Relaxed structures from a DFT study of HF adsorbed on bare RuAl(110)

They can include metastable forms and reference structures, such as a clean host or a free molecule. Learned potentials proposed many of the starting structures, and made any amorphous part.

A slab (Al32FHRu32), relaxed in r2SCAN+rVV10 with the first 32 atoms held:
66
Lattice="11.9071 0 0 -5.9535 8.4196 0 0 0 23" pbc="T T F"
Al 1.488 0 5
Al 4.465 0 5
Al 7.442 0 5
Al 10.419 0 5
Ru 0 2.105 5
Ru 2.977 2.105 5
Ru 5.954 2.105 5
Ru 8.93 2.105 5
Al -1.488 4.21 5
Al 1.488 4.21 5
Al 4.465 4.21 5
Al 7.442 4.21 5
Ru -2.977 6.315 5
Ru 0 6.315 5
Ru 2.977 6.315 5
Ru 5.954 6.315 5
Ru 0 0 7.105
Ru 2.977 0 7.105
Ru 5.954 0 7.105
Ru 8.93 0 7.105
Al -1.488 2.105 7.105
Al 1.488 2.105 7.105
Al 4.465 2.105 7.105
Al 7.442 2.105 7.105
Ru -2.977 4.21 7.105
Ru 0 4.21 7.105
Ru 2.977 4.21 7.105
Ru 5.954 4.21 7.105
Al -4.465 6.315 7.105
Al -1.488 6.315 7.105
Al 1.488 6.315 7.105
Al 4.465 6.315 7.105
Al 1.486 0.003 9.189
Al 4.468 0.002 9.187
Ru -0.002 2.109 9.191
Ru 2.977 2.108 9.194
Ru 5.957 2.107 9.191
Ru 8.93 2.101 9.191
Al -1.495 4.21 9.189
Al 1.497 4.21 9.2
Al 4.457 4.21 9.208
Al 7.449 4.21 9.183
Ru -2.977 6.318 9.191
Ru -0.003 6.31 9.192
Ru 2.977 6.312 9.194
Ru 5.957 6.313 9.19
Al 1.486 8.416 9.19
Al 4.468 8.418 9.187
Ru 2.98 0.004 11.28
Ru 5.95 0 11.289
Ru 11.903 0 11.29
Al 1.483 2.103 11.28
Al 4.474 2.112 11.277
Al 7.447 2.093 11.289
Al 10.415 2.107 11.287
Ru -0.012 4.211 11.277
Ru 2.966 4.21 11.336
Ru 5.981 4.208 11.286
Ru 8.921 4.21 11.293
Al -4.462 6.324 11.288
Al -1.494 6.315 11.289
Al 1.484 6.319 11.282
Al 4.476 6.305 11.274
Ru 2.984 8.416 11.281
H 4.232 4.204 13.383
F 3.399 4.205 13.839

A slab (Al32FHRu32), relaxed in r2SCAN+rVV10 with the first 32 atoms held:
66
Lattice="11.9071 0 0 -5.9535 8.4196 0 0 0 23" pbc="T T F"
Al 1.488 0 5
Al 4.465 0 5
Al 7.442 0 5
Al 10.419 0 5
Ru 0 2.105 5
Ru 2.977 2.105 5
Ru 5.954 2.105 5
Ru 8.93 2.105 5
Al -1.488 4.21 5
Al 1.488 4.21 5
Al 4.465 4.21 5
Al 7.442 4.21 5
Ru -2.977 6.315 5
Ru 0 6.315 5
Ru 2.977 6.315 5
Ru 5.954 6.315 5
Ru 0 0 7.105
Ru 2.977 0 7.105
Ru 5.954 0 7.105
Ru 8.93 0 7.105
Al -1.488 2.105 7.105
Al 1.488 2.105 7.105
Al 4.465 2.105 7.105
Al 7.442 2.105 7.105
Ru -2.977 4.21 7.105
Ru 0 4.21 7.105
Ru 2.977 4.21 7.105
Ru 5.954 4.21 7.105
Al -4.465 6.315 7.105
Al -1.488 6.315 7.105
Al 1.488 6.315 7.105
Al 4.465 6.315 7.105
Al 10.419 0.012 9.21
Ru 0 2.112 9.187
Ru 2.978 2.096 9.182
Ru 5.952 2.095 9.181
Ru 8.931 2.111 9.185
Al -1.489 4.213 9.189
Al 1.503 4.205 9.2
Al 4.465 4.191 9.182
Al 7.426 4.204 9.2
Ru -2.978 6.308 9.191
Ru 0.001 6.31 9.19
Ru 2.991 6.308 9.222
Ru 5.938 6.308 9.224
Al -4.47 8.411 9.174
Al -1.49 8.408 9.192
Al 1.495 8.412 9.171
Ru 0.044 0.075 11.331
Ru 8.876 0.069 11.333
Al 4.473 1.999 11.259
Al -1.495 2.147 11.267
Al 1.52 2.161 11.267
Al 7.407 2.163 11.264
Ru 3.038 4.144 11.291
Ru -2.978 4.227 11.282
Ru -0.003 4.223 11.283
Ru 5.892 4.153 11.297
Al -1.49 6.335 11.301
Al 1.505 6.285 11.275
Al 7.429 6.302 11.275
Al 4.462 6.471 11.311
Ru -3.026 8.407 11.277
Ru 0.057 8.397 11.273
H 4.46 8.234 12.252
F 4.492 5.468 12.76

A slab (Al32FHRu32), relaxed in rev-vdW-DF2 with the first 32 atoms held:
66
Lattice="11.9714 0 0 -5.9857 8.465 0 0 0 23.1242" pbc="T T F"
Al 1.496 0 5.027
Al 4.489 0 5.027
Al 7.482 0 5.027
Al 10.475 0 5.027
Ru 0 2.116 5.027
Ru 2.993 2.116 5.027
Ru 5.986 2.116 5.027
Ru 8.978 2.116 5.027
Al -1.496 4.233 5.027
Al 1.496 4.233 5.027
Al 4.489 4.233 5.027
Al 7.482 4.233 5.027
Ru -2.993 6.349 5.027
Ru 0 6.349 5.027
Ru 2.993 6.349 5.027
Ru 5.986 6.349 5.027
Ru 0 0 7.143
Ru 2.993 0 7.143
Ru 5.986 0 7.143
Ru 8.978 0 7.143
Al -1.496 2.116 7.143
Al 1.496 2.116 7.143
Al 4.489 2.116 7.143
Al 7.482 2.116 7.143
Ru -2.993 4.233 7.143
Ru 0 4.233 7.143
Ru 2.993 4.233 7.143
Ru 5.986 4.233 7.143
Al -4.489 6.349 7.143
Al -1.496 6.349 7.143
Al 1.496 6.349 7.143
Al 4.489 6.349 7.143
Al 1.498 -0.001 9.23
Al 4.488 0.002 9.232
Al 7.484 0.001 9.23
Ru -0.001 2.114 9.241
Ru 2.991 2.119 9.241
Ru 5.986 2.119 9.242
Ru 8.98 2.117 9.24
Al -1.492 4.233 9.226
Al 1.492 4.232 9.232
Al 4.495 4.233 9.239
Al 7.477 4.233 9.246
Ru -2.991 6.348 9.24
Ru 2.991 6.346 9.241
Ru 5.985 6.347 9.242
Ru 0 6.351 9.241
Al 4.487 8.463 9.232
Ru 2.989 0.002 11.33
Ru 5.989 0.002 11.324
Ru -2.975 4.233 11.331
Ru -0.011 4.232 11.332
Ru 2.987 4.233 11.322
Ru -5.981 8.464 11.324
Ru 2.989 8.464 11.329
Al 1.494 2.12 11.37
Al 4.486 2.113 11.366
Al 7.489 2.121 11.361
Al 10.476 2.108 11.372
Ru 5.977 4.233 11.359
Al -4.482 6.344 11.359
Al 1.493 6.346 11.371
Al -1.495 6.357 11.371
Al 4.487 6.354 11.367
H 7.326 4.231 13.399
F 6.612 4.233 14.045

A slab (Al32FHRu32), relaxed in vdW-DF2 with the first 32 atoms held:
66
Lattice="12.2309 0 0 -6.1155 8.6486 0 0 0 23.6256" pbc="T T F"
Al 1.528 0 5.136
Al 4.586 0 5.136
Al 7.644 0 5.136
Al 10.702 0 5.136
Ru 0 2.162 5.136
Ru 3.058 2.162 5.136
Ru 6.116 2.162 5.136
Ru 9.173 2.162 5.136
Al -1.529 4.324 5.136
Al 1.529 4.324 5.136
Al 4.586 4.324 5.136
Al 7.644 4.324 5.136
Ru -3.058 6.487 5.136
Ru 0 6.487 5.136
Ru 3.058 6.487 5.136
Ru 6.116 6.487 5.136
Ru 0 0 7.298
Ru 3.058 0 7.298
Ru 6.116 0 7.298
Ru 9.173 0 7.298
Al -1.528 2.162 7.298
Al 1.529 2.162 7.298
Al 4.586 2.162 7.298
Al 7.644 2.162 7.298
Ru -3.058 4.324 7.298
Ru 0 4.324 7.298
Ru 3.058 4.324 7.298
Ru 6.116 4.324 7.298
Al -4.586 6.487 7.298
Al -1.528 6.487 7.298
Al 1.529 6.487 7.298
Al 4.586 6.487 7.298
Al 1.529 0 9.43
Al 4.587 0 9.432
Al 7.644 0 9.43
Al 10.702 0 9.432
Ru 0 2.162 9.438
Ru 3.058 2.162 9.438
Ru 6.115 2.162 9.439
Ru 9.174 2.162 9.439
Al -1.528 4.324 9.428
Al 1.529 4.324 9.432
Al 4.585 4.324 9.428
Al 7.644 4.324 9.436
Ru -3.057 6.487 9.439
Ru 0 6.487 9.438
Ru 3.058 6.487 9.438
Ru 6.115 6.487 9.439
Ru 0.004 0 11.579
Ru 3.054 0 11.578
Ru 6.119 0 11.578
Ru 9.169 0 11.578
Al 1.529 2.168 11.613
Al 4.586 2.158 11.613
Al 7.644 2.168 11.61
Al 10.703 2.157 11.613
Ru -3.051 4.324 11.584
Ru -0.006 4.324 11.578
Ru 3.064 4.325 11.578
Ru 6.109 4.324 11.584
Al -1.528 6.491 11.613
Al 1.529 6.481 11.613
Al 4.586 6.492 11.613
Al 7.645 6.481 11.61
H 7.642 4.324 13.82
F 7.641 4.325 14.773

A slab (Al32FHRu32), relaxed in rev-vdW-DF2 with the first 32 atoms held:
66
Lattice="11.9714 0 0 -5.9857 8.465 0 0 0 23.1242" pbc="T T F"
Al 1.496 0 5.027
Al 4.489 0 5.027
Al 7.482 0 5.027
Al 10.475 0 5.027
Ru 0 2.116 5.027
Ru 2.993 2.116 5.027
Ru 5.986 2.116 5.027
Ru 8.978 2.116 5.027
Al -1.496 4.233 5.027
Al 1.496 4.233 5.027
Al 4.489 4.233 5.027
Al 7.482 4.233 5.027
Ru -2.993 6.349 5.027
Ru 0 6.349 5.027
Ru 2.993 6.349 5.027
Ru 5.986 6.349 5.027
Ru 0 0 7.143
Ru 2.993 0 7.143
Ru 5.986 0 7.143
Ru 8.978 0 7.143
Al -1.496 2.116 7.143
Al 1.496 2.116 7.143
Al 4.489 2.116 7.143
Al 7.482 2.116 7.143
Ru -2.993 4.233 7.143
Ru 0 4.233 7.143
Ru 2.993 4.233 7.143
Ru 5.986 4.233 7.143
Al -4.489 6.349 7.143
Al -1.496 6.349 7.143
Al 1.496 6.349 7.143
Al 4.489 6.349 7.143
Ru 0.001 2.125 9.235
Ru 2.993 2.11 9.232
Ru 5.986 2.11 9.234
Ru 8.979 2.124 9.233
Al -1.497 4.237 9.23
Al 1.507 4.231 9.242
Al 4.492 4.218 9.217
Al 7.468 4.229 9.244
Ru -2.994 6.344 9.24
Ru 0.001 6.346 9.241
Al -4.496 8.458 9.214
Al -1.497 8.457 9.236
Al 1.505 8.459 9.213
Al 10.474 0.01 9.254
Ru 3.009 6.342 9.271
Ru 5.969 6.343 9.275
Al 4.497 2.002 11.347
Al -1.504 2.157 11.345
Ru 3.053 4.159 11.316
Ru 5.918 4.166 11.33
Ru -2.988 4.255 11.323
Ru -0.01 4.252 11.325
Ru 0.064 8.44 11.315
Ru -3.052 8.452 11.318
Ru 0.04 0.074 11.37
Ru 8.931 0.062 11.374
Al 1.514 2.171 11.357
Al 7.458 2.172 11.354
Al 1.522 6.313 11.362
Al 7.464 6.33 11.355
Al -1.499 6.381 11.385
Al 4.485 6.484 11.407
H 4.487 8.301 12.312
F 4.607 5.561 12.909

A slab (Al32FHRu32), relaxed in vdW-DF2 with the first 32 atoms held:
66
Lattice="12.2309 0 0 -6.1155 8.6486 0 0 0 23.6256" pbc="T T F"
Al 1.528 0 5.136
Al 4.586 0 5.136
Al 7.644 0 5.136
Al 10.702 0 5.136
Ru 0 2.162 5.136
Ru 3.058 2.162 5.136
Ru 6.116 2.162 5.136
Ru 9.173 2.162 5.136
Al -1.529 4.324 5.136
Al 1.529 4.324 5.136
Al 4.586 4.324 5.136
Al 7.644 4.324 5.136
Ru -3.058 6.487 5.136
Ru 0 6.487 5.136
Ru 3.058 6.487 5.136
Ru 6.116 6.487 5.136
Ru 0 0 7.298
Ru 3.058 0 7.298
Ru 6.116 0 7.298
Ru 9.173 0 7.298
Al -1.528 2.162 7.298
Al 1.529 2.162 7.298
Al 4.586 2.162 7.298
Al 7.644 2.162 7.298
Ru -3.058 4.324 7.298
Ru 0 4.324 7.298
Ru 3.058 4.324 7.298
Ru 6.116 4.324 7.298
Al -4.586 6.487 7.298
Al -1.528 6.487 7.298
Al 1.529 6.487 7.298
Al 4.586 6.487 7.298
Al 10.702 0.013 9.45
Ru 0 2.171 9.429
Ru 3.058 2.154 9.427
Ru 6.115 2.153 9.426
Ru 9.173 2.17 9.428
Al -1.529 4.329 9.429
Al 1.539 4.322 9.437
Al 4.588 4.307 9.418
Al 7.631 4.319 9.44
Ru -3.058 6.482 9.434
Ru 0 6.484 9.434
Al -4.594 8.639 9.415
Al -1.53 8.64 9.434
Al 1.537 8.64 9.414
Ru 3.076 6.479 9.483
Ru 6.096 6.48 9.488
Ru 0.036 0.093 11.626
Ru 9.129 0.085 11.63
Al 4.596 2.041 11.59
Al -1.534 2.229 11.578
Al 1.543 2.218 11.597
Al 7.622 2.219 11.594
Ru 3.107 4.228 11.562
Ru 6.064 4.235 11.572
Ru -3.055 4.355 11.573
Ru -0.006 4.354 11.574
Al -1.532 6.523 11.629
Al 1.553 6.458 11.598
Al 7.628 6.473 11.595
Ru -3.116 8.638 11.567
Ru 0.063 8.625 11.564
Al 4.581 6.646 11.654
H 4.583 8.41 12.554
F 4.645 5.756 13.177
